Relaxed structures from a DFT study of Mn substituting for Ti at the coherent interface of C54 TiSi2(001) with O-terminated α-quartz SiO2(0001)

They can include metastable forms and reference structures, such as a clean host or a free molecule. Learned potentials proposed many of the starting structures, and made any amorphous part.

A periodic cell (MnO36Si53Ti18, net moment 2.3 μB), relaxed in r2SCAN with the first 18 atoms held:
108
Lattice="7.1153 4.1324 0 -7.1577 4.1324 0 -1.769 0.4366 24.2586" pbc="T T T"
Si -3.811 5.605 0.044
Si -1.422 1.471 0.061
Si 0.935 5.606 0.055
Si -5.928 4.084 0.247
Si -1.172 4.086 0.249
Si 3.59 4.079 0.243
Si -2.284 0.858 21.632
Si -4.676 4.954 21.62
Si 0.068 4.98 21.626
O -5.15 3.595 22.317
O -0.385 3.609 22.315
O -2.787 7.751 22.315
O -2.396 1.996 22.814
O -4.781 6.104 22.794
O -0.05 6.122 22.802
Ti -5.499 3.092 24.097
Ti -0.74 3.095 24.093
Ti -3.137 7.232 24.092
Ti -0.174 0.668 2.197
Si -2.566 2.065 2.25
Si 2.194 2.058 2.243
Ti -2.573 4.799 2.198
Ti 2.184 4.798 2.188
Si -0.206 6.196 2.249
Si -4.947 3.375 2.273
Si -0.19 3.372 2.279
Si 4.567 3.369 2.275
Si -0.129 2.045 4.393
Si -2.582 3.402 4.375
Si 2.179 3.4 4.357
Ti -4.936 4.794 4.388
Ti -0.179 4.793 4.392
Ti 4.584 4.792 4.385
Si -2.52 6.171 4.392
Si 2.232 6.172 4.372
Si -0.237 7.538 4.367
Si 0.992 1.319 6.525
Ti -1.36 2.711 6.536
Ti 3.397 2.716 6.506
Si -3.706 4.13 6.51
Si 1.062 4.098 6.497
Si 5.813 4.125 6.527
Si -1.396 5.449 6.533
Si 3.345 5.459 6.496
Ti 1.004 6.86 6.488
Ti -3.669 2.709 8.622
Si 3.472 4.121 8.612
Si -3.762 5.474 8.647
Si 0.982 5.461 8.57
Si -1.353 1.322 8.725
Ti 1.029 2.717 8.673
Si -6.085 4.088 8.653
Si -1.311 4.095 8.702
Ti -1.369 6.849 8.662
Mn 2.207 4.769 10.461
Si -4.958 3.215 10.7
Si -0.013 6.073 10.709
Si 2.17 1.943 10.818
Si 4.589 3.502 10.768
Si -0.053 3.609 10.832
Ti -2.631 4.743 10.773
Si -2.674 1.852 10.873
Ti -7.224 4.707 10.925
Si -1.516 3.035 12.503
Si 3.194 3.131 12.564
Ti -4.992 4.425 12.782
O -6.979 4.642 12.952
O -2.535 4.373 13.064
O 2.404 4.457 13.123
O -5.026 2.855 13.844
O -3.126 6.735 13.901
O -0.836 2.651 13.963
Si -0.066 1.278 14.362
Si -2.434 5.372 14.405
Si 2.433 5.525 14.364
O -5.686 5.569 14.918
O -0.942 5.557 14.928
O 3.915 5.526 15
O -0.859 0.512 15.531
O 1.47 4.926 15.527
O -3.325 4.736 15.588
Si 4.803 4.937 16.198
Si -4.802 5.001 16.191
Si 0.001 5.04 16.153
O -0.495 3.619 16.73
O -5.366 3.622 16.765
O 4.237 3.556 16.785
O -2.245 1.855 17.416
O -4.805 6.061 17.396
O -0.058 6.055 17.406
Si -1.361 3.071 17.991
Si 3.322 3.059 18.024
Si 0.89 7.204 18.023
O -7.161 4.217 18.649
O -2.34 4.196 18.597
O 2.398 4.227 18.622
O -5.218 2.554 19.17
O -0.38 2.587 19.176
O -2.88 6.649 19.199
Si -7.05 5.326 19.826
Si -2.301 5.275 19.809
Si 2.455 5.319 19.819
O -5.534 5.456 20.34
O -0.797 5.471 20.344
O -3.152 1.356 20.353
O -3.167 4.797 21.078
O -7.927 4.891 21.101
O 1.581 4.86 21.088

A periodic cell (MnO36Si53Ti18, net moment 2.1 μB), relaxed in r2SCAN with the first 18 atoms held:
108
Lattice="7.1153 4.1324 0 -7.1577 4.1324 0 -1.769 0.4366 24.2586" pbc="T T T"
Si -3.811 5.605 0.044
Si -1.422 1.471 0.061
Si 0.935 5.606 0.055
Si -5.928 4.084 0.247
Si -1.172 4.086 0.249
Si 3.59 4.079 0.243
Si -2.284 0.858 21.632
Si -4.676 4.954 21.62
Si 0.068 4.98 21.626
O -5.15 3.595 22.317
O -0.385 3.609 22.315
O -2.787 7.751 22.315
O -2.396 1.996 22.814
O -4.781 6.104 22.794
O -0.05 6.122 22.802
Ti -5.499 3.092 24.097
Ti -0.74 3.095 24.093
Ti -3.137 7.232 24.092
Ti -0.18 0.666 2.2
Si 2.19 2.056 2.244
Ti -2.582 4.798 2.2
Ti 2.177 4.799 2.193
Si -2.573 2.061 2.254
Si -4.957 3.374 2.28
Si -0.199 3.374 2.281
Si 4.561 3.372 2.28
Si -0.211 6.192 2.256
Si -0.144 2.051 4.395
Si -2.607 3.401 4.373
Si 2.143 3.399 4.365
Ti -4.956 4.801 4.397
Ti -0.205 4.787 4.405
Ti 4.558 4.791 4.398
Si -2.547 6.172 4.391
Si 2.207 6.176 4.385
Si -0.252 7.535 4.374
Si 0.954 1.321 6.533
Ti -1.391 2.704 6.531
Ti 3.369 2.732 6.517
Si -3.743 4.133 6.515
Si 1.032 4.099 6.531
Si 5.801 4.125 6.527
Si -1.418 5.455 6.531
Si 3.308 5.454 6.507
Ti 0.978 6.858 6.52
Ti -3.695 2.715 8.639
Mn 0.971 2.696 8.567
Si -3.805 5.485 8.636
Si 1.011 5.468 8.612
Si -1.399 1.291 8.684
Si -6.164 4.098 8.651
Si -1.36 4.096 8.671
Si 3.405 4.14 8.651
Ti -1.411 6.838 8.679
Si -5.004 3.342 10.645
Si 2.057 2.046 10.705
Si -0.112 3.437 10.722
Si -0.072 6.003 10.689
Si 4.468 3.417 10.756
Ti -2.645 4.774 10.762
Si -2.578 1.851 10.851
Ti -7.274 4.718 10.927
Ti 2.156 4.742 10.873
Si -1.554 3.07 12.506
Si 3.179 2.882 12.667
Ti -4.976 4.499 12.741
O -6.975 4.642 12.934
O 2.446 4.423 12.998
O -2.507 4.43 13.08
O -4.97 2.842 13.747
O -0.794 2.678 13.92
O -2.884 6.907 13.937
Si -0.057 1.291 14.342
Si 2.47 5.516 14.276
Si -2.371 5.452 14.411
O -0.873 5.538 14.931
O 3.943 5.508 14.925
O -5.69 5.579 14.923
O 1.523 4.881 15.437
O -0.846 0.532 15.515
O -3.305 4.824 15.567
Si 0.079 5.012 16.13
Si 4.806 4.949 16.158
Si -4.782 5.035 16.183
O -0.429 3.603 16.726
O -5.308 3.639 16.756
O 4.243 3.585 16.785
O -2.256 1.896 17.354
O 0.043 6.031 17.379
O -4.802 6.088 17.394
Si -1.343 3.077 17.964
Si 3.332 3.08 18.022
Si 0.94 7.212 18.006
O -7.141 4.205 18.628
O -2.31 4.216 18.568
O 2.403 4.244 18.622
O -5.186 2.578 19.176
O -0.396 2.564 19.164
O -2.871 6.658 19.192
Si -7.052 5.31 19.815
Si -2.296 5.279 19.797
Si 2.461 5.332 19.822
O -5.542 5.456 20.344
O -0.797 5.472 20.345
O -3.147 1.361 20.355
O -3.173 4.795 21.057
O -7.931 4.873 21.088
O 1.582 4.869 21.086

A periodic cell (MnO36Si53Ti18, net moment 1.9 μB), relaxed in r2SCAN with the first 18 atoms held:
108
Lattice="7.1153 4.1324 0 -7.1577 4.1324 0 -1.769 0.4366 24.2586" pbc="T T T"
Si -3.811 5.605 0.044
Si -1.422 1.471 0.061
Si 0.935 5.606 0.055
Si -5.928 4.084 0.247
Si -1.172 4.086 0.249
Si 3.59 4.079 0.243
Si -2.284 0.858 21.632
Si -4.676 4.954 21.62
Si 0.068 4.98 21.626
O -5.15 3.595 22.317
O -0.385 3.609 22.315
O -2.787 7.751 22.315
O -2.396 1.996 22.814
O -4.781 6.104 22.794
O -0.05 6.122 22.802
Ti -5.499 3.092 24.097
Ti -0.74 3.095 24.093
Ti -3.137 7.232 24.092
Ti -0.17 0.68 2.196
Si -2.565 2.076 2.244
Si 2.199 2.071 2.241
Ti -2.571 4.811 2.191
Ti 2.188 4.811 2.19
Si -0.205 6.207 2.247
Si -4.943 3.388 2.276
Si -0.186 3.385 2.277
Si 4.573 3.383 2.271
Si -0.13 2.063 4.389
Si -2.582 3.418 4.36
Si 2.168 3.416 4.359
Ti -4.946 4.813 4.387
Ti -0.178 4.806 4.389
Ti 4.578 4.807 4.379
Si -2.532 6.186 4.377
Si 2.229 6.187 4.376
Si -0.237 7.554 4.365
Si 0.991 1.365 6.536
Ti -1.372 2.724 6.521
Ti 3.401 2.756 6.5
Si -3.71 4.144 6.485
Si 1.05 4.113 6.523
Si 5.814 4.155 6.508
Si -1.405 5.479 6.498
Si 3.345 5.466 6.495
Ti 1 6.878 6.495
Ti -3.67 2.725 8.598
Si -6.09 4.125 8.636
Si -1.324 4.127 8.629
Si -3.801 5.487 8.579
Si 0.99 5.493 8.604
Ti -1.38 6.871 8.616
Si -1.344 1.346 8.718
Ti 1.015 2.749 8.743
Si 3.44 4.146 8.662
Mn -2.619 4.822 10.487
Si -4.91 3.323 10.627
Si -0.089 6.167 10.681
Si 4.638 3.483 10.799
Si -0.247 3.731 10.829
Ti 2.183 4.801 10.82
Si -4.878 6.059 10.795
Si -2.588 1.862 10.878
Ti -7.206 4.696 10.91
Si 3.294 2.997 12.611
Si -1.61 3.127 12.563
Ti -4.898 4.346 12.789
O -6.888 4.677 12.92
O 2.444 4.418 13.011
O -2.627 4.321 13.265
O -0.813 2.648 13.945
O -5.065 2.782 13.852
O -3.038 6.78 13.997
Si -0.031 1.287 14.336
Si 2.44 5.454 14.328
Si -2.423 5.381 14.523
O 3.923 5.461 14.947
O -5.669 5.58 14.943
O -0.906 5.534 14.969
O -0.843 0.496 15.487
O 1.494 4.805 15.473
O -3.31 4.806 15.732
Si 4.82 4.909 16.162
Si -4.822 5.038 16.245
Si 0.052 4.984 16.161
O -0.468 3.578 16.74
O 4.25 3.545 16.789
O -5.37 3.642 16.787
O -2.252 1.849 17.366
O 0.027 5.998 17.414
O -4.858 6.105 17.441
Si -1.367 3.046 17.983
Si 3.325 3.075 18.034
Si 0.905 7.194 18.039
O -2.335 4.181 18.594
O 2.42 4.261 18.622
O -7.181 4.181 18.66
O -5.199 2.581 19.198
O -0.404 2.551 19.177
O -2.878 6.64 19.197
Si -7.057 5.301 19.831
Si -2.299 5.264 19.805
Si 2.464 5.336 19.832
O -5.539 5.446 20.339
O -0.795 5.463 20.34
O -3.141 1.367 20.355
O -3.169 4.794 21.074
O -7.924 4.875 21.113
O 1.585 4.863 21.09

A periodic cell (MnO36Si53Ti18, net moment 2.2 μB), relaxed in r2SCAN with the first 18 atoms held:
108
Lattice="7.1153 4.1324 0 -7.1577 4.1324 0 -1.769 0.4366 24.2586" pbc="T T T"
Si -3.811 5.605 0.044
Si -1.422 1.471 0.061
Si 0.935 5.606 0.055
Si -5.928 4.084 0.247
Si -1.172 4.086 0.249
Si 3.59 4.079 0.243
Si -2.284 0.858 21.632
Si -4.676 4.954 21.62
Si 0.068 4.98 21.626
O -5.15 3.595 22.317
O -0.385 3.609 22.315
O -2.787 7.751 22.315
O -2.396 1.996 22.814
O -4.781 6.104 22.794
O -0.05 6.122 22.802
Ti -5.499 3.092 24.097
Ti -0.74 3.095 24.093
Ti -3.137 7.232 24.092
Ti -0.178 0.674 2.2
Si 2.191 2.061 2.247
Ti -2.576 4.803 2.2
Ti 2.181 4.803 2.192
Si -0.207 6.197 2.248
Si -2.566 2.068 2.258
Si -4.95 3.383 2.28
Si -0.196 3.377 2.283
Si 4.562 3.377 2.278
Si -0.148 2.056 4.399
Si -2.593 3.407 4.382
Si 2.155 3.408 4.36
Ti -4.953 4.801 4.401
Ti -0.191 4.807 4.399
Ti 4.565 4.79 4.4
Si -2.531 6.181 4.393
Si 2.219 6.179 4.377
Si -0.258 7.54 4.371
Si 0.959 1.336 6.528
Ti 3.375 2.724 6.507
Si -3.712 4.142 6.518
Si 1.03 4.121 6.51
Si 5.809 4.131 6.547
Si -1.426 5.464 6.54
Si 3.34 5.461 6.51
Ti 0.989 6.873 6.498
Ti -1.378 2.72 6.554
Mn -1.403 6.856 8.541
Ti -3.695 2.702 8.644
Si -6.146 4.121 8.637
Si 3.44 4.106 8.635
Si -3.799 5.476 8.633
Si 1.008 5.488 8.599
Si -1.339 1.344 8.722
Ti 1.013 2.75 8.686
Si -1.37 4.117 8.679
Si -5.022 3.313 10.638
Si -0.262 6.181 10.627
Si 4.683 3.374 10.688
Ti 2.207 4.733 10.746
Si 2.166 1.941 10.782
Si -0.177 3.696 10.796
Ti -2.654 4.755 10.768
Si -2.558 1.841 10.854
Ti -7.247 4.701 10.949
Si -1.518 3.047 12.517
Si 3.242 2.996 12.517
Ti -4.962 4.401 12.765
O 2.468 4.447 12.98
O -6.951 4.638 12.953
O -2.537 4.369 13.085
O -4.99 2.815 13.819
O -2.99 6.817 13.864
O -0.807 2.653 13.959
Si 2.472 5.475 14.293
Si -0.038 1.282 14.358
Si -2.389 5.411 14.388
O -0.89 5.549 14.899
O 3.947 5.456 14.936
O -5.657 5.579 14.907
O 1.503 4.836 15.431
O -0.821 0.517 15.535
O -3.291 4.81 15.58
Si 0.056 5.011 16.11
Si 4.825 4.928 16.172
Si -4.771 5.029 16.185
O -0.465 3.612 16.714
O -5.308 3.639 16.756
O 4.266 3.559 16.791
O -2.257 1.882 17.361
O 0.032 6.038 17.353
O -4.799 6.084 17.392
Si -1.353 3.073 17.964
Si 3.338 3.071 18.024
Si 0.933 7.208 17.998
O -7.144 4.201 18.625
O -2.322 4.205 18.578
O 2.413 4.242 18.614
O -5.197 2.567 19.167
O -0.388 2.563 19.152
O -2.874 6.651 19.201
Si -7.05 5.308 19.811
Si -2.297 5.271 19.803
Si 2.461 5.327 19.819
O -5.539 5.451 20.339
O -0.796 5.467 20.342
O -3.149 1.362 20.355
O -3.171 4.791 21.066
O -7.932 4.878 21.084
O 1.58 4.863 21.081

A periodic cell (MnO36Si53Ti18, net moment 1.5 μB), relaxed in r2SCAN with the first 18 atoms held:
108
Lattice="7.1153 4.1324 0 -7.1577 4.1324 0 -1.769 0.4366 24.2586" pbc="T T T"
Si -3.811 5.605 0.044
Si -1.422 1.471 0.061
Si 0.935 5.606 0.055
Si -5.928 4.084 0.247
Si -1.172 4.086 0.249
Si 3.59 4.079 0.243
Si -2.284 0.858 21.632
Si -4.676 4.954 21.62
Si 0.068 4.98 21.626
O -5.15 3.595 22.317
O -0.385 3.609 22.315
O -2.787 7.751 22.315
O -2.396 1.996 22.814
O -4.781 6.104 22.794
O -0.05 6.122 22.802
Ti -5.499 3.092 24.097
Ti -0.74 3.095 24.093
Ti -3.137 7.232 24.092
Ti -0.175 0.68 2.199
Ti -2.576 4.812 2.202
Ti 2.183 4.809 2.195
Si -2.563 2.074 2.252
Si 2.195 2.07 2.251
Si -4.95 3.388 2.278
Si -0.19 3.389 2.283
Si 4.562 3.384 2.284
Si -0.21 6.206 2.25
Si -0.15 2.064 4.387
Si -2.608 3.416 4.383
Si 2.166 3.415 4.369
Ti -4.953 4.802 4.401
Ti -0.195 4.814 4.401
Ti 4.566 4.816 4.402
Si -2.546 6.19 4.403
Si 2.225 6.194 4.382
Si -0.255 7.555 4.365
Si 0.983 1.35 6.509
Ti -1.375 2.742 6.535
Ti 3.374 2.745 6.542
Si -3.715 4.149 6.549
Si 1.049 4.138 6.504
Si 5.783 4.15 6.527
Si -1.432 5.47 6.529
Si 3.32 5.488 6.536
Ti 0.981 6.874 6.493
Mn -3.682 2.728 8.569
Si -6.163 4.138 8.607
Si 0.971 5.48 8.6
Si -1.387 1.359 8.702
Ti 0.972 2.741 8.65
Si -1.378 4.137 8.673
Si 3.386 4.148 8.663
Si -3.783 5.526 8.674
Ti -1.393 6.886 8.666
Si -4.882 3.332 10.542
Si -0.041 6.123 10.69
Si -2.666 1.937 10.827
Si 2.127 2.002 10.78
Si 4.574 3.533 10.759
Si -0.173 3.599 10.769
Ti -2.612 4.843 10.784
Ti -0.077 0.611 10.868
Ti 2.176 4.787 10.871
Si -1.518 3.034 12.505
Si 3.252 2.957 12.567
Ti -4.956 4.417 12.723
O -6.956 4.62 12.906
O 2.458 4.42 13.006
O -2.503 4.377 13.07
O -4.983 2.808 13.772
O -0.795 2.636 13.943
O -3.009 6.794 13.939
Si -0.036 1.25 14.32
Si 2.474 5.485 14.296
Si -2.387 5.381 14.41
O -5.653 5.532 14.875
O -0.889 5.531 14.917
O 3.951 5.468 14.932
O 1.513 4.858 15.446
O -0.823 0.493 15.502
O -3.291 4.745 15.582
Si 0.064 5.004 16.125
Si 4.833 4.918 16.157
Si -4.776 5 16.168
O -0.445 3.597 16.719
O -5.328 3.623 16.753
O 4.266 3.554 16.781
O -2.236 1.864 17.352
O 0.022 6.024 17.373
O -4.799 6.076 17.359
Si -1.343 3.059 17.962
Si 3.335 3.058 18.007
Si 0.926 7.196 18.006
O -7.147 4.19 18.636
O -2.317 4.186 18.577
O 2.412 4.225 18.611
O -5.19 2.556 19.164
O -0.383 2.556 19.156
O -2.879 6.631 19.182
Si -7.049 5.302 19.816
Si -2.297 5.26 19.797
Si 2.462 5.313 19.813
O -3.147 1.351 20.35
O -5.537 5.448 20.338
O -0.798 5.464 20.342
O -3.171 4.788 21.063
O -7.929 4.878 21.092
O 1.579 4.859 21.078

A periodic cell (MnO36Si53Ti18, net moment 2.5 μB), relaxed in r2SCAN with the first 18 atoms held:
108
Lattice="7.1153 4.1324 0 -7.1577 4.1324 0 -1.769 0.4366 24.2586" pbc="T T T"
Si -3.811 5.605 0.044
Si -1.422 1.471 0.061
Si 0.935 5.606 0.055
Si -5.928 4.084 0.247
Si -1.172 4.086 0.249
Si 3.59 4.079 0.243
Si -2.284 0.858 21.632
Si -4.676 4.954 21.62
Si 0.068 4.98 21.626
O -5.15 3.595 22.317
O -0.385 3.609 22.315
O -2.787 7.751 22.315
O -2.396 1.996 22.814
O -4.781 6.104 22.794
O -0.05 6.122 22.802
Ti -5.499 3.092 24.097
Ti -0.74 3.095 24.093
Ti -3.137 7.232 24.092
Ti -0.171 0.683 2.196
Si -2.562 2.08 2.25
Si 2.195 2.074 2.245
Ti -2.572 4.814 2.2
Ti 2.189 4.812 2.192
Si -0.206 6.208 2.248
Si -4.944 3.389 2.277
Si -0.187 3.388 2.28
Si 4.57 3.385 2.277
Si -0.136 2.067 4.39
Si -2.59 3.418 4.378
Si 2.171 3.419 4.365
Ti -4.942 4.812 4.389
Ti -0.184 4.812 4.396
Ti 4.574 4.811 4.386
Si -2.532 6.191 4.395
Si 2.228 6.193 4.379
Si -0.241 7.556 4.365
Si 0.975 1.348 6.517
Ti -1.366 2.739 6.54
Ti 3.391 2.749 6.526
Si 1.045 4.127 6.507
Si -3.717 4.16 6.517
Si 5.815 4.152 6.518
Si -1.401 5.482 6.524
Si 3.35 5.484 6.506
Ti 0.995 6.88 6.497
Ti -3.683 2.738 8.639
Si -6.082 4.134 8.634
Si 3.425 4.156 8.65
Si 1.017 5.492 8.598
Si -1.369 1.337 8.711
Ti 0.997 2.744 8.669
Si -1.358 4.134 8.688
Si -3.797 5.498 8.657
Ti -1.384 6.882 8.65
Si -4.953 3.28 10.673
Si -0.056 6.1 10.687
Mn -0.058 0.623 10.801
Si 2.147 2 10.784
Si 4.563 3.486 10.753
Si -0.169 3.65 10.803
Ti 2.193 4.756 10.824
Ti -2.592 4.89 10.782
Si -2.606 1.892 10.876
Si -1.519 3.06 12.549
Si 3.216 2.971 12.584
Ti -5.044 4.431 12.798
O -7.003 4.618 12.93
O 2.446 4.439 13.018
O -2.488 4.407 13.071
O -4.981 2.829 13.833
O -3.022 6.816 13.942
O -0.815 2.64 13.979
Si -0.07 1.245 14.345
Si 2.464 5.487 14.317
Si -2.396 5.407 14.414
O -5.681 5.532 14.895
O -0.902 5.551 14.935
O 3.939 5.465 14.956
O -0.839 0.491 15.539
O 1.497 4.854 15.458
O -3.308 4.761 15.575
Si 0.049 5.007 16.137
Si 4.815 4.916 16.184
Si -4.789 5 16.178
O -0.467 3.599 16.725
O 4.25 3.548 16.796
O -5.328 3.617 16.763
O -2.254 1.863 17.379
O 0.014 6.023 17.389
O -4.812 6.069 17.376
Si -1.355 3.061 17.974
Si 3.32 3.054 18.023
Si 0.922 7.196 18.015
O -7.149 4.195 18.639
O -2.326 4.192 18.584
O 2.399 4.224 18.62
O -5.195 2.558 19.175
O -0.387 2.561 19.163
O -2.889 6.634 19.198
Si -7.05 5.306 19.819
Si -2.3 5.263 19.805
Si 2.46 5.315 19.82
O -3.147 1.351 20.35
O -5.536 5.45 20.338
O -0.797 5.466 20.342
O -3.169 4.787 21.072
O -7.928 4.879 21.095
O 1.581 4.86 21.086

A periodic cell (MnO36Si53Ti18, net moment 3.3 μB), relaxed in r2SCAN with the first 18 atoms held:
108
Lattice="7.1153 4.1324 0 -7.1577 4.1324 0 -1.769 0.4366 24.2586" pbc="T T T"
Si -3.811 5.605 0.044
Si -1.422 1.471 0.061
Si 0.935 5.606 0.055
Si -5.928 4.084 0.247
Si -1.172 4.086 0.249
Si 3.59 4.079 0.243
Si -2.284 0.858 21.632
Si -4.676 4.954 21.62
Si 0.068 4.98 21.626
O -5.15 3.595 22.317
O -0.385 3.609 22.315
O -2.787 7.751 22.315
O -2.396 1.996 22.814
O -4.781 6.104 22.794
O -0.05 6.122 22.802
Ti -5.499 3.092 24.097
Ti -0.74 3.095 24.093
Ti -3.137 7.232 24.092
Ti -0.169 0.688 2.2
Si 2.197 2.079 2.246
Ti -2.569 4.819 2.203
Ti 2.19 4.817 2.195
Si -0.203 6.213 2.25
Si -2.561 2.086 2.252
Si -4.942 3.394 2.278
Si -0.185 3.394 2.282
Si 4.571 3.389 2.28
Si -0.134 2.074 4.393
Si -2.591 3.427 4.381
Si 2.172 3.423 4.369
Ti -4.941 4.819 4.391
Ti -0.183 4.819 4.397
Ti 4.576 4.817 4.39
Si -2.533 6.198 4.398
Si 2.229 6.199 4.381
Si -0.239 7.562 4.368
Si 0.982 1.363 6.516
Ti -1.363 2.746 6.537
Ti 3.391 2.757 6.534
Si 1.049 4.134 6.51
Si -3.712 4.174 6.519
Si 5.81 4.159 6.521
Si -1.403 5.489 6.529
Si 3.35 5.494 6.506
Ti 0.999 6.892 6.498
Ti -3.672 2.755 8.631
Si -6.107 4.15 8.632
Si 1.019 5.503 8.593
Si -1.35 1.362 8.698
Ti 1.034 2.746 8.683
Si -1.335 4.146 8.678
Si 3.42 4.167 8.658
Si -3.782 5.513 8.688
Ti -1.376 6.887 8.658
Si -4.97 3.352 10.626
Si 4.613 3.554 10.738
Si -0.047 6.108 10.667
Si -0.121 3.56 10.771
Ti -2.582 4.832 10.809
Ti 2.183 4.829 10.835
Ti -0.118 0.628 10.926
Si -2.573 1.959 10.852
Si 2.137 1.99 10.88
Si -1.451 3.069 12.541
Si 3.299 3.089 12.53
Mn -5.14 4.348 12.724
O -7.185 4.557 12.927
O -2.288 4.476 13.026
O 2.477 4.497 12.994
O -5.062 2.833 13.869
O -3.135 6.748 13.922
O -0.799 2.637 13.986
Si -0.097 1.213 14.341
Si 2.436 5.517 14.331
Si -2.395 5.392 14.403
O -5.702 5.507 14.846
O 3.915 5.466 14.968
O -0.942 5.627 15.002
O 1.462 4.821 15.434
O -3.324 4.699 15.519
O -0.857 0.498 15.562
Si -4.803 4.968 16.121
Si 0.032 5.007 16.147
Si 4.794 4.917 16.194
O -5.345 3.602 16.747
O -0.501 3.595 16.713
O 4.238 3.539 16.789
O -4.809 6.045 17.322
O -2.278 1.854 17.397
O 0.036 5.989 17.425
Si 3.303 3.027 18.002
Si -1.367 3.051 17.974
Si 0.933 7.185 18.018
O -2.333 4.177 18.598
O 2.386 4.197 18.617
O -7.142 4.176 18.651
O -0.384 2.55 19.151
O -5.17 2.551 19.168
O -2.907 6.615 19.183
Si -7.049 5.3 19.817
Si -2.304 5.258 19.806
Si 2.461 5.297 19.809
O -3.148 1.331 20.346
O -5.535 5.449 20.338
O -0.804 5.469 20.347
O -3.167 4.789 21.082
O -7.926 4.885 21.1
O 1.579 4.858 21.082

A slab (MnO36Si53Ti18, net moment 3 μB), relaxed in r2SCAN with the first 18 atoms held:
108
Lattice="7.1153 4.1324 0 -7.1577 4.1324 0 0 0 37.04" pbc="T T F"
Si -4.676 4.954 15.169
Si 0.068 4.98 15.175
Si 4.831 4.99 15.181
O -5.15 3.595 15.866
O -0.385 3.609 15.864
O 4.371 3.619 15.863
O 2.377 1.972 16.343
O -2.396 1.996 16.363
O -0.05 6.122 16.351
Ti -0.74 3.095 17.642
Ti 4.021 3.1 17.641
Ti 1.616 7.224 17.646
Si -3.191 1.908 17.869
Si 1.578 1.91 17.852
Si -0.834 6.043 17.862
Si -0.539 0.388 18.054
Si -2.941 4.523 18.057
Si 1.821 4.516 18.051
O -0.458 1.627 6.489
O -2.864 5.768 6.494
O 1.909 5.77 6.49
O -0.681 2.888 7.472
O 4.078 2.896 7.479
O 1.686 7.029 7.476
Si -0.055 1.504 8.049
Si -2.457 5.641 8.053
Si 2.308 5.642 8.051
O 1.452 1.466 8.562
O -0.948 5.594 8.56
O 3.814 5.597 8.568
O -0.906 0.633 9.11
O -3.309 4.774 9.116
O 1.452 4.772 9.108
Si -4.786 4.985 9.729
Si -0.024 4.981 9.723
Si 4.736 4.978 9.729
O -5.322 3.572 10.295
O -0.555 3.565 10.287
O 4.198 3.566 10.297
O -2.348 1.847 11.002
O 2.394 1.857 11
O 0 5.982 10.996
Si -1.419 3.039 11.554
Si 3.328 3.042 11.56
Si 0.926 7.174 11.558
O 0.026 0.054 12.188
O -2.358 4.19 12.175
O 2.396 4.195 12.189
O -0.423 2.547 12.729
O 4.317 2.54 12.737
O 1.921 6.681 12.732
Si 0.103 1.163 13.363
Si -2.299 5.29 13.357
Si 2.457 5.302 13.366
O 1.61 1.321 13.904
O -0.797 5.473 13.904
O 3.959 5.485 13.915
O -3.164 4.827 14.641
O -0.77 0.734 14.652
O 1.584 4.858 14.651
Ti -4.344 5.243 20.008
Ti 0.414 5.242 20.004
Ti 5.173 5.243 20.009
Si -4.336 2.508 20.063
Si 0.425 2.505 20.056
Si -1.964 3.816 20.088
Si 2.795 3.818 20.088
Si -1.979 6.64 20.062
Si 0.395 7.95 20.088
Ti 0.433 1.11 22.205
Si -1.912 2.489 22.201
Si 2.845 2.487 22.199
Si 0.383 3.848 22.179
Si -4.374 3.85 22.18
Si 5.142 3.851 22.181
Ti -1.965 5.237 22.206
Ti 2.792 5.239 22.206
Si 0.443 6.618 22.199
Si -0.8 1.785 24.338
Ti -3.153 3.173 24.325
Ti 1.612 3.167 24.324
Si -5.498 4.569 24.329
Si -0.734 4.557 24.333
Si 4.024 4.574 24.33
Si -3.195 5.905 24.334
Si 1.556 5.9 24.333
Ti -0.791 7.302 24.319
Si -0.714 0.421 26.458
Si 1.617 1.784 26.482
Ti -0.765 3.172 26.508
Ti 3.996 3.177 26.462
Si 1.619 4.527 26.471
Si -3.145 4.557 26.482
Si -0.816 5.92 26.458
Si 3.968 5.946 26.471
Ti 1.59 7.299 26.462
Ti -1.958 1.165 28.626
Si 0.423 2.183 28.607
Si 2.812 3.976 28.565
Si -1.953 4.16 28.611
Ti 0.429 5.174 28.626
Si 2.774 6.497 28.564
Si -1.857 6.651 28.574
Si 0.286 7.954 28.575
Ti -4.345 5.234 28.695
Si 1.681 3.097 30.384
Si -3.211 3.241 30.385
Mn -0.765 3.169 30.553
